Relaxed structures: C2/c YNbO4(22-1) on P-3m1 CaMg2As2(0001)

2 cells of YNbO4(22-1) on 6 of CaMg2As2(0001), with [102] along [1-100]; the film is strained by +0.7% and −1.8% in the plane and +1.1% along its normal. The learned potential PET-MAD placed the film on the substrate, for up to three pairs of terminations. DFT then relaxed up to 6 Å on each side of the interface, with the rest of the substrate held and the rest of the film rigid, and the same atoms of each slab alone.

The interface (36 As, 18 Ca, 36 Mg, 28 Nb, 112 O and 28 Y atoms), relaxed in r2SCAN+rVV10:
258
Lattice="0 7.5092 0 -13.0063 0 0 0 0 56" pbc="T T F"
Mg -10.841 1.256 7.074
Mg -6.506 1.256 7.074
Mg -2.171 1.256 7.074
Mg -8.674 5.011 7.074
Mg -4.338 5.011 7.074
Mg -0.003 5.011 7.074
As -8.673 2.506 7.694
As -4.337 2.506 7.694
As -0.002 2.506 7.694
As -10.84 6.261 7.694
As -6.505 6.261 7.694
As -2.17 6.261 7.694
Ca -13.003 0.004 9.528
Ca -8.667 0.004 9.528
Ca -4.332 0.004 9.528
Ca -10.835 3.759 9.528
Ca -6.5 3.759 9.528
Ca -2.164 3.759 9.528
As -10.838 1.251 11.275
As -6.503 1.251 11.275
As -2.167 1.251 11.275
As -8.671 5.006 11.275
As -4.335 5.006 11.275
As 0 5.006 11.275
Mg -8.671 2.503 12.094
Mg -4.335 2.503 12.094
Mg 0 2.503 12.094
Mg -10.839 6.258 12.094
Mg -6.503 6.258 12.094
Mg -2.168 6.258 12.094
Mg -10.839 1.252 13.996
Mg -6.503 1.252 13.996
Mg -2.168 1.252 13.996
Mg -8.671 5.006 13.996
Mg -4.335 5.006 13.996
Mg 0 5.006 13.996
As -8.671 2.503 14.814
As -4.335 2.503 14.814
As 0 2.503 14.814
As -10.839 6.258 14.814
As -6.503 6.258 14.814
As -2.168 6.258 14.814
Ca -8.671 0 16.594
Ca -4.335 0 16.594
Ca 0 0 16.594
Ca -10.839 3.755 16.594
Ca -6.503 3.755 16.594
Ca -2.168 3.755 16.594
As -10.839 1.252 18.374
As -6.503 1.252 18.374
As -2.168 1.252 18.374
As -8.671 5.006 18.374
As -4.335 5.006 18.374
As 0 5.006 18.374
Mg -8.671 2.503 19.193
Mg -4.335 2.503 19.193
Mg 0 2.503 19.193
Mg -10.839 6.258 19.193
Mg -6.503 6.258 19.193
Mg -2.168 6.258 19.193
Mg -10.839 1.252 21.095
Mg -6.503 1.252 21.095
Mg -2.168 1.252 21.095
Mg -8.671 5.006 21.095
Mg -4.335 5.006 21.095
Mg 0 5.006 21.095
As -6.495 6.264 21.843
As -8.695 2.462 21.937
As -4.328 2.488 21.877
As -10.85 6.291 21.945
As -2.155 6.277 21.929
As -13.001 2.49 21.958
Ca -6.485 3.736 23.558
Ca -8.498 7.382 23.62
Ca -4.399 0.081 23.721
Ca -2.184 3.743 23.728
Ca -10.924 3.868 23.672
Ca -0.095 0.015 23.757
As -4.425 5.056 25.046
As -8.648 4.881 25.126
As -12.972 5.12 25.527
As -6.478 1.103 25.763
As -2.287 1.425 25.82
Mg -8.624 2.485 26.023
Mg -2.302 6.273 26.051
Mg -4.516 2.835 26.302
Mg -6.556 6.011 26.294
Mg -10.66 6.19 26.289
Mg -0.152 2.734 26.526
As -10.907 1.367 26.732
O -9.341 6.284 27.716
O -3.047 6.093 27.789
O -4.632 3.543 28.251
O -6.548 5.785 28.332
O -0.503 2.888 28.639
O -7.193 2.589 28.815
O -10.865 4.348 28.836
O -0.48 6.118 28.851
Y -6.239 0.482 29.248
Y -2.811 2.584 29.241
Nb -6.169 4.144 29.177
Y -12.664 0.665 29.275
Y -9.409 2.553 29.331
Nb -12.648 4.501 29.265
Nb -9.38 6.164 29.456
Nb -2.683 6.305 29.484
O -1.92 0.59 29.714
O -8.441 0.333 29.765
O -8.477 4.525 29.991
O -4.454 6.742 30.021
O -2.273 4.508 30.076
O -11.086 6.718 30.051
O -4.841 2.108 30.41
O -11.353 2.167 30.462
O -6.009 4.571 30.992
O -12.668 4.614 31.116
O -6.515 0.217 31.53
O -12.997 0.313 31.565
O -8.869 2.237 31.56
O -2.395 2.301 31.578
O -9.058 6.337 31.904
O -2.491 6.415 31.862
Nb -8.233 0.529 32.165
Nb -1.714 0.617 32.17
Y -4.848 6.191 32.222
Nb -11.24 2.41 32.327
Nb -4.712 2.421 32.267
Y -8.021 4.285 32.277
Y -1.589 4.318 32.314
Y -11.394 6.197 32.275
O -10.408 4.081 32.673
O -3.919 4.105 32.71
O -10.592 0.729 32.942
O -4.091 0.745 32.917
O -6.426 2.689 32.945
O -12.953 2.702 32.979
O -6.746 5.814 33.503
O -0.265 5.837 33.518
O -8.107 0.817 34.001
O -1.604 0.817 34.001
O -8.445 3.905 34.535
O -1.942 3.905 34.535
O -10.785 5.934 34.57
O -4.282 5.934 34.57
O -10.941 2.518 34.813
O -4.438 2.518 34.813
Y -6.789 2.326 35.223
Y -0.286 2.326 35.223
Nb -10.161 4.223 35.159
Nb -3.658 4.223 35.159
Y -9.981 0.456 35.276
Y -3.478 0.456 35.276
Nb -6.606 6.069 35.343
Nb -0.103 6.069 35.343
O -12.331 0.267 35.679
O -5.827 0.267 35.679
O -12.486 4.356 35.928
O -5.982 4.356 35.928
O -8.324 6.385 35.962
O -1.82 6.385 35.962
O -8.662 1.964 36.5
O -2.159 1.964 36.5
O -10.013 4.471 36.99
O -3.51 4.471 36.99
O -10.352 0.05 37.524
O -3.849 0.05 37.524
O -12.691 2.078 37.56
O -6.188 2.078 37.56
O -12.847 6.171 37.803
O -6.344 6.171 37.803
Nb -12.067 0.367 38.148
Nb -5.564 0.367 38.148
Y -8.695 5.98 38.212
Y -2.192 5.98 38.212
Nb -8.512 2.213 38.333
Nb -2.009 2.213 38.333
Y -11.887 4.11 38.266
Y -5.384 4.11 38.266
O -7.734 3.92 38.668
O -1.231 3.92 38.668
O -7.889 0.5 38.918
O -1.385 0.5 38.918
O -10.23 2.529 38.951
O -3.727 2.529 38.951
O -10.569 5.618 39.489
O -4.065 5.618 39.489
O -11.919 0.615 39.98
O -5.416 0.615 39.98
O -12.258 3.703 40.514
O -5.755 3.703 40.514
O -8.094 5.731 40.549
O -1.591 5.731 40.549
O -8.25 2.316 40.792
O -1.747 2.316 40.792
Nb -7.47 4.021 41.137
Nb -0.967 4.021 41.137
Y -10.601 2.124 41.202
Y -4.098 2.124 41.202
Y -7.29 0.254 41.255
Y -0.787 0.254 41.255
Nb -10.419 5.867 41.322
Nb -3.916 5.867 41.322
O -9.64 0.065 41.658
O -3.137 0.065 41.658
O -9.795 4.154 41.907
O -3.292 4.154 41.907
O -12.136 6.183 41.94
O -5.633 6.183 41.94
O -12.475 1.762 42.479
O -5.972 1.762 42.479
O -7.323 4.269 42.969
O -0.82 4.269 42.969
O -7.647 7.389 43.516
O -1.144 7.389 43.516
O -9.999 1.844 43.558
O -3.496 1.844 43.558
O -10.161 5.994 43.797
O -3.658 5.994 43.797
Nb -9.351 0.162 44.172
Nb -2.848 0.162 44.172
Y -12.523 5.753 44.189
Y -6.019 5.753 44.189
Nb -12.294 2.022 44.292
Nb -5.79 2.022 44.292
Y -9.22 3.918 44.26
Y -2.716 3.918 44.26
O -11.528 3.714 44.532
O -5.025 3.714 44.532
O -11.709 0.285 44.905
O -5.206 0.285 44.905
O -7.52 2.372 44.922
O -1.017 2.372 44.922
O -7.958 5.492 45.439
O -1.455 5.492 45.439
O -9.251 0.515 46.025
O -2.748 0.515 46.025
O -9.567 3.398 46.508
O -3.064 3.398 46.508
O -11.937 5.519 46.514
O -5.434 5.519 46.514
O -12.068 2.091 46.787
O -5.565 2.091 46.787
Y -7.801 2.047 47.067
Y -1.298 2.047 47.067
Y -11.224 7.451 47.09
Y -4.721 7.451 47.09
Nb -11.267 3.806 47.28
Nb -4.764 3.806 47.28
Nb -7.845 5.741 47.291
Nb -1.341 5.741 47.291
O -6.973 7.414 47.731
O -0.47 7.414 47.731
O -7.175 4.081 47.903
O -0.672 4.081 47.903
O -9.549 6.071 47.898
O -3.046 6.071 47.898
O -10.965 3.624 48.966
O -4.462 3.624 48.966

The strained slab of C2/c YNbO4(22-1) alone (28 Nb, 112 O and 28 Y atoms), relaxed in r2SCAN+rVV10:
168
Lattice="0 7.5092 0 -13.0063 0 0 0 0 34.56" pbc="T T F"
O -9.618 6.415 6.564
O -3.115 6.418 6.564
O -11.046 4.025 7.631
O -4.54 4.029 7.633
O -6.935 6 7.656
O -0.431 5.998 7.655
O -7.117 2.682 7.803
O -0.615 2.68 7.803
Nb -12.745 4.34 8.245
Nb -6.24 4.342 8.245
Nb -9.319 6.265 8.251
Nb -2.818 6.265 8.251
Y -12.795 0.528 8.445
Y -6.292 0.53 8.446
Y -9.371 2.63 8.42
Y -2.867 2.629 8.421
O -8.533 0.487 8.734
O -2.03 0.485 8.737
O -8.669 4.552 9.027
O -2.164 4.552 9.026
O -11.03 6.685 9.008
O -4.528 6.685 9.009
O -11.35 2.069 9.494
O -4.847 2.07 9.494
O -12.628 4.578 10.099
O -6.126 4.579 10.1
O -6.574 0.216 10.595
O -0.07 0.215 10.595
O -8.899 2.29 10.612
O -2.395 2.289 10.613
O -9.069 6.371 10.983
O -2.566 6.37 10.984
Nb -8.306 0.558 11.227
Nb -1.803 0.557 11.227
Nb -11.257 2.417 11.346
Nb -4.754 2.417 11.346
Y -8.076 4.329 11.328
Y -1.572 4.329 11.328
Y -11.375 6.167 11.255
Y -4.872 6.167 11.256
O -10.438 4.089 11.728
O -3.935 4.089 11.728
O -10.603 0.733 11.961
O -4.1 0.733 11.961
O -12.967 2.679 12.003
O -6.464 2.679 12.003
O -6.761 5.812 12.554
O -0.258 5.812 12.554
O -8.129 0.812 13.042
O -1.626 0.812 13.042
O -8.467 3.9 13.577
O -1.964 3.9 13.577
O -10.806 5.929 13.612
O -4.303 5.929 13.612
O -10.963 2.513 13.855
O -4.46 2.513 13.855
Nb -10.183 4.218 14.2
Nb -3.68 4.218 14.2
Y -10.003 0.451 14.318
Y -3.499 0.451 14.318
Y -6.811 2.321 14.264
Y -0.307 2.321 14.264
Nb -6.628 6.064 14.385
Nb -0.125 6.064 14.385
O -12.352 0.262 14.721
O -5.849 0.262 14.721
O -12.507 4.351 14.97
O -6.004 4.351 14.97
O -8.345 6.38 15.003
O -1.842 6.38 15.003
O -8.684 1.959 15.541
O -2.181 1.959 15.541
O -10.035 4.466 16.032
O -3.532 4.466 16.032
O -10.374 0.045 16.566
O -3.87 0.045 16.566
O -12.713 2.073 16.602
O -6.21 2.073 16.602
O -12.869 6.166 16.844
O -6.366 6.166 16.844
Nb -12.089 0.362 17.19
Nb -5.586 0.362 17.19
Y -11.909 4.105 17.307
Y -5.406 4.105 17.307
Y -8.717 5.975 17.254
Y -2.214 5.975 17.254
Nb -8.534 2.208 17.374
Nb -2.031 2.208 17.374
O -7.756 3.915 17.71
O -1.252 3.915 17.71
O -7.91 0.495 17.959
O -1.407 0.495 17.959
O -10.252 2.524 17.993
O -3.748 2.524 17.993
O -10.59 5.613 18.531
O -4.087 5.613 18.531
O -11.941 0.61 19.021
O -5.438 0.61 19.021
O -12.28 3.698 19.555
O -5.777 3.698 19.555
O -8.116 5.726 19.591
O -1.613 5.726 19.591
O -8.272 2.311 19.834
O -1.769 2.311 19.834
Y -10.623 2.119 20.243
Y -4.12 2.119 20.243
Nb -7.492 4.016 20.179
Nb -0.989 4.016 20.179
Y -7.312 0.249 20.297
Y -0.809 0.249 20.297
Nb -10.441 5.862 20.364
Nb -3.937 5.862 20.364
O -9.662 0.06 20.699
O -3.159 0.06 20.699
O -9.817 4.149 20.949
O -3.314 4.149 20.949
O -12.158 6.178 20.982
O -5.655 6.178 20.982
O -12.497 1.757 21.52
O -5.993 1.757 21.52
O -7.344 4.264 22.011
O -0.841 4.264 22.011
O -10.021 1.839 22.6
O -3.518 1.839 22.6
O -7.669 7.384 22.558
O -1.165 7.384 22.558
O -10.183 5.989 22.838
O -3.68 5.989 22.838
Nb -9.373 0.157 23.214
Nb -2.869 0.157 23.214
Y -12.544 5.748 23.231
Y -6.041 5.748 23.231
Nb -12.316 2.018 23.334
Nb -5.812 2.018 23.334
Y -9.242 3.913 23.302
Y -2.738 3.913 23.302
O -11.55 3.709 23.573
O -5.047 3.709 23.573
O -11.731 0.28 23.947
O -5.228 0.28 23.947
O -7.542 2.367 23.964
O -1.039 2.367 23.964
O -7.98 5.487 24.481
O -1.477 5.487 24.481
O -9.273 0.51 25.067
O -2.77 0.51 25.067
O -9.589 3.393 25.55
O -3.086 3.393 25.55
O -11.959 5.514 25.556
O -5.456 5.514 25.556
O -12.09 2.086 25.829
O -5.587 2.086 25.829
Y -7.823 2.042 26.109
Y -1.32 2.042 26.109
Y -11.246 7.446 26.132
Y -4.743 7.446 26.132
Nb -11.289 3.801 26.322
Nb -4.785 3.801 26.322
Nb -7.866 5.736 26.333
Nb -1.363 5.736 26.333
O -6.995 7.409 26.773
O -0.492 7.409 26.773
O -7.197 4.076 26.944
O -0.694 4.076 26.944
O -9.571 6.066 26.94
O -3.067 6.066 26.94
O -10.987 3.619 28.008
O -4.484 3.619 28.008
